Relaxed structures: Pnma YF3(010) on P21/c Ba2TiO4(10-1)

3 cells of YF3(010) on 1 of Ba2TiO4(10-1), with [101] along [010]; the film is strained by +0.4% and −3.5% in the plane and +1.5% along its normal. The learned potential PET-MAD placed the film on the substrate, for up to three pairs of terminations. DFT then relaxed up to 6 Å on each side of the interface, with the rest of the substrate held and the rest of the film rigid, and the same atoms of each slab alone.

The interface (24 Ba, 108 F, 48 O, 12 Ti and 36 Y atoms), relaxed in r2SCAN+rVV10:
228
Lattice="7.6536 0 0 0 10.497 0 0 0 51.84" pbc="T T F"
O 0.936 0.413 6.575
O 4.827 2.398 6.691
Ba 2.191 2.599 7.053
O 3.703 9.778 7.295
Ba 6.048 0.283 7.519
O 7.555 3.457 7.732
O 5.271 5.269 7.7
Ti 5.717 3.523 7.776
Ti 1.97 10.087 7.789
Ba 3.798 7.308 7.987
Ba 0.019 6.218 8.223
O 1.312 8.497 8.361
O 1.928 0.828 9.155
O 5.297 2.916 9.445
O 2.398 5.77 9.416
O 5.892 7.609 9.481
O 6.219 10.436 10.328
Ba 0.02 2.288 10.617
O 7.563 5.057 10.641
Ba 4.984 5.149 10.788
Ti 5.535 8.811 10.795
Ba 3.81 1.307 10.998
Ti 1.672 5.25 10.985
Ba 1.205 8.904 10.985
O 3.757 8.923 11
O 2.439 3.667 11.431
O 2.032 6.476 12.282
O 1.341 0.73 12.415
O 6.312 8.313 12.38
O 5.622 2.567 12.514
O 5.209 5.358 13.454
O 3.91 0.063 13.712
Ba 6.448 0.152 13.818
Ba 3.83 7.769 13.774
Ti 5.966 3.741 13.858
Ti 2.139 0.236 13.98
Ba 2.622 3.825 14.02
O 0.083 3.913 14.126
Ba 0.004 6.705 14.064
O 1.383 9.116 14.383
O 1.795 1.409 15.324
O 5.168 3.247 15.423
O 2.486 6.16 15.458
O 5.859 7.997 15.556
O 6.271 0.291 16.497
Ba 7.65 2.702 16.816
O 7.57 5.494 16.754
Ba 5.032 5.582 16.86
Ti 5.514 9.171 16.9
Ti 1.687 5.666 17.022
Ba 3.823 1.638 17.107
Ba 1.205 9.255 17.062
O 3.744 9.344 17.169
O 2.444 4.049 17.426
O 2.032 6.84 18.367
O 1.341 1.093 18.5
O 6.312 8.677 18.465
O 5.622 2.931 18.598
O 5.258 5.742 19.528
O 3.904 0.385 19.718
Ba 3.894 8.119 19.8
Ba 6.429 0.484 19.881
Ti 6.021 4.117 19.915
Ti 2.159 0.58 20.041
O 0.147 4.196 20.073
Ba 2.677 4.232 20.123
Ba 0.016 7.123 20.195
O 1.48 9.434 20.41
O 1.93 1.677 21.49
O 5.272 3.672 21.521
O 2.484 6.677 21.618
O 5.806 8.566 21.883
O 6.082 0.859 22.336
O 7.585 5.702 22.562
Ba 0.024 2.93 22.731
Ba 5.093 6.044 23.005
Ti 1.641 5.915 23.052
Ba 2.001 9.308 23.108
Ba 3.942 2.138 23.176
O 2.422 4.299 23.174
Ti 5.963 9.798 23.274
O 4.418 10.211 24.207
O 7.472 10.003 24.288
O 1.96 7.126 24.398
F 5.776 7.901 24.597
F 5.49 3.658 25.072
F 0.544 2.278 25.206
F 2.181 10.386 25.393
F 7.297 5.7 25.498
F 4.026 5.881 25.561
F 3.403 2.051 25.921
F 6.043 1.273 26.191
Y 4.153 -0.001 26.422
Y 0.285 0.169 26.378
F 1.686 4.552 26.431
F 0.435 8.408 26.427
Y 1.996 6.882 26.519
Y 7.219 3.654 26.606
Y 6.013 7.223 26.597
F 3.83 8.223 26.582
Y 3.834 3.991 26.722
F 5.98 9.399 27.184
F 5.664 5.154 27.28
F 0.647 2.08 27.773
F 2.421 10.255 27.838
F 5.333 2.901 27.921
F 0.146 6.467 27.908
F 3.308 5.738 28.008
F 4.749 0.599 28.734
F 2.902 3.264 28.687
F 2.211 7.772 28.729
F 0.129 10.265 28.722
F 7.441 4.173 28.787
F 5.465 7.182 28.828
Y 4.565 2.517 30.045
F 5.005 4.744 29.975
Y 7.109 6.039 30.045
Y 1.932 9.566 29.98
F 2.456 1.21 30.081
F 6.699 1.797 30.081
Y 1.042 2.905 30.055
F 1.617 5.325 30.084
Y 3.574 6.513 30.081
F 7.557 8.205 30.092
F 4.087 8.873 30.078
Y 6.085 9.909 30.08
F 4.747 0.707 31.345
F 2.866 3.364 31.343
F 7.299 4.206 31.345
F 5.417 6.863 31.343
F 2.196 7.705 31.345
F 0.315 10.362 31.343
F 0.754 2.204 32.219
F 5.187 3.047 32.221
F 3.305 5.703 32.219
F 0.084 6.546 32.221
F 5.857 9.202 32.219
F 2.635 10.045 32.221
Y 0.965 0.37 33.516
F 6.466 1.09 33.515
F 3.063 1.695 33.516
Y 7.027 3.46 33.516
Y 3.516 3.869 33.516
F 1.363 4.589 33.515
F 5.615 5.194 33.516
Y 1.925 6.959 33.516
Y 6.067 7.368 33.516
F 3.914 8.088 33.515
F 0.512 8.693 33.516
Y 4.476 10.458 33.516
F 0.754 2.203 34.814
F 5.188 3.048 34.811
F 3.305 5.702 34.814
F 0.085 6.547 34.811
F 5.856 9.201 34.814
F 2.636 10.046 34.811
F 4.748 0.707 35.686
F 2.866 3.365 35.689
F 7.299 4.206 35.686
F 5.417 6.864 35.689
F 2.197 7.705 35.686
F 0.315 10.363 35.689
F 2.44 1.217 36.982
F 6.689 1.822 36.984
Y 4.537 2.541 36.983
Y 1.025 2.947 36.983
F 4.991 4.716 36.982
F 1.587 5.321 36.984
Y 7.089 6.04 36.983
Y 3.576 6.446 36.983
F 7.542 8.215 36.982
F 4.138 8.82 36.984
Y 1.986 9.539 36.983
Y 6.128 9.945 36.983
F 4.747 0.707 38.279
F 2.866 3.364 38.278
F 7.299 4.206 38.279
F 5.417 6.863 38.278
F 2.196 7.705 38.279
F 0.315 10.362 38.278
F 0.754 2.204 39.154
F 5.187 3.047 39.156
F 3.305 5.703 39.154
F 0.084 6.546 39.156
F 5.857 9.202 39.154
F 2.635 10.045 39.156
F 3.066 1.695 40.443
F 5.617 5.194 40.443
F 0.515 8.693 40.443
Y 0.967 0.368 40.457
F 6.465 1.092 40.455
Y 7.029 3.454 40.46
Y 3.518 3.867 40.457
F 1.362 4.591 40.455
Y 1.926 6.953 40.46
Y 6.069 7.366 40.457
F 3.913 8.09 40.455
Y 4.478 10.452 40.46
F 0.748 2.198 41.766
F 5.183 3.074 41.769
F 3.299 5.697 41.766
F 0.081 6.573 41.769
F 5.85 9.196 41.766
F 2.632 10.072 41.769
F 4.766 0.742 42.61
F 2.849 3.333 42.611
F 7.317 4.242 42.61
F 5.4 6.832 42.611
F 2.215 7.74 42.61
F 0.298 10.331 42.611
Y 4.481 2.509 43.948
Y 1.048 3.02 43.939
Y 7.033 6.008 43.948
Y 3.599 6.519 43.939
Y 1.93 9.507 43.948
Y 6.15 10.018 43.939
F 2.408 1.176 44.025
F 6.719 1.901 43.962
F 4.96 4.676 44.025
F 1.617 5.4 43.962
F 7.511 8.175 44.025
F 4.168 8.899 43.962
F 4.869 0.746 45.244
F 2.867 3.337 45.216
F 7.42 4.245 45.244
F 5.418 6.836 45.216
F 2.317 7.744 45.244
F 0.316 10.335 45.216

The strained slab of Pnma YF3(010) alone (108 F and 36 Y atoms), relaxed in r2SCAN+rVV10:
144
Lattice="7.6536 0 0 0 10.497 0 0 0 33.6" pbc="T T F"
F 0.634 2.164 6.831
F 3.185 5.663 6.831
F 5.736 9.162 6.831
F 5.188 3.08 6.859
F 0.084 6.578 6.859
F 2.636 10.078 6.859
F 3.095 1.741 8.044
F 5.645 5.24 8.045
F 0.543 8.739 8.043
Y 1.021 0.408 8.117
F 6.43 1.012 8.103
Y 7 3.386 8.126
Y 3.573 3.907 8.117
F 1.328 4.511 8.104
Y 1.897 6.884 8.126
Y 6.123 7.406 8.117
F 3.879 8.01 8.103
Y 4.448 10.384 8.126
F 0.731 2.173 9.452
F 5.2 3.086 9.452
F 3.282 5.672 9.452
F 0.097 6.585 9.452
F 5.833 9.171 9.452
F 2.648 10.084 9.452
F 4.751 0.721 10.287
F 2.864 3.339 10.285
F 7.303 4.22 10.287
F 5.415 6.839 10.285
F 2.2 7.719 10.287
F 0.312 10.337 10.285
F 2.425 1.219 11.611
F 6.686 1.828 11.6
Y 4.526 2.545 11.602
Y 1.023 2.967 11.598
F 4.977 4.718 11.611
F 1.583 5.327 11.6
Y 7.077 6.044 11.602
Y 3.574 6.466 11.598
F 7.528 8.217 11.611
F 4.134 8.826 11.6
Y 1.974 9.543 11.602
Y 6.125 9.965 11.598
F 4.742 0.712 12.895
F 2.861 3.369 12.894
F 7.293 4.211 12.895
F 5.412 6.867 12.894
F 2.191 7.71 12.895
F 0.309 10.367 12.894
F 0.749 2.209 13.77
F 5.181 3.051 13.772
F 3.3 5.708 13.77
F 0.079 6.55 13.772
F 5.851 9.207 13.77
F 2.63 10.049 13.772
Y 0.959 0.374 15.067
F 6.46 1.094 15.066
F 3.058 1.699 15.066
Y 7.022 3.465 15.066
Y 3.51 3.873 15.067
F 1.358 4.593 15.066
F 5.609 5.198 15.066
Y 1.92 6.963 15.066
Y 6.062 7.372 15.067
F 3.909 8.092 15.066
F 0.507 8.697 15.066
Y 4.471 10.463 15.066
F 0.748 2.207 16.364
F 5.182 3.053 16.361
F 3.299 5.706 16.364
F 0.08 6.551 16.361
F 5.851 9.205 16.364
F 2.631 10.051 16.361
F 4.742 0.711 17.236
F 2.86 3.369 17.24
F 7.294 4.21 17.236
F 5.412 6.868 17.24
F 2.191 7.709 17.236
F 0.309 10.367 17.24
F 2.434 1.222 18.533
F 6.684 1.826 18.534
Y 4.532 2.545 18.533
Y 1.02 2.951 18.533
F 4.985 4.721 18.533
F 1.581 5.325 18.534
Y 7.083 6.044 18.533
Y 3.571 6.45 18.533
F 7.537 8.22 18.533
F 4.133 8.824 18.534
Y 1.981 9.543 18.533
Y 6.122 9.95 18.533
F 4.742 0.712 19.83
F 2.861 3.369 19.828
F 7.293 4.211 19.83
F 5.412 6.867 19.828
F 2.191 7.71 19.83
F 0.309 10.367 19.828
F 0.749 2.209 20.704
F 5.181 3.051 20.706
F 3.3 5.708 20.704
F 0.079 6.55 20.706
F 5.851 9.207 20.704
F 2.63 10.049 20.706
Y 0.961 0.372 22.007
F 6.459 1.097 22.005
F 3.06 1.7 21.993
Y 7.023 3.458 22.011
Y 3.513 3.871 22.007
F 1.357 4.596 22.005
F 5.612 5.199 21.993
Y 1.921 6.957 22.011
Y 6.064 7.37 22.007
F 3.908 8.095 22.005
F 0.509 8.698 21.993
Y 4.472 10.456 22.011
F 0.742 2.203 23.317
F 5.178 3.078 23.319
F 3.293 5.702 23.317
F 0.075 6.577 23.319
F 5.844 9.201 23.317
F 2.626 10.076 23.319
F 4.76 0.747 24.16
F 2.844 3.338 24.162
F 7.311 4.246 24.16
F 5.395 6.837 24.162
F 2.209 7.745 24.16
F 0.293 10.336 24.162
F 6.713 1.906 25.512
Y 4.476 2.514 25.499
Y 1.042 3.025 25.49
F 1.611 5.405 25.512
Y 7.027 6.013 25.499
Y 3.593 6.524 25.49
F 4.162 8.904 25.512
Y 1.925 9.512 25.499
Y 6.145 10.023 25.49
F 2.403 1.181 25.576
F 4.954 4.68 25.576
F 7.505 8.179 25.576
F 4.863 0.75 26.794
F 2.861 3.341 26.767
F 7.414 4.249 26.794
F 5.412 6.84 26.767
F 2.312 7.748 26.794
F 0.31 10.339 26.767
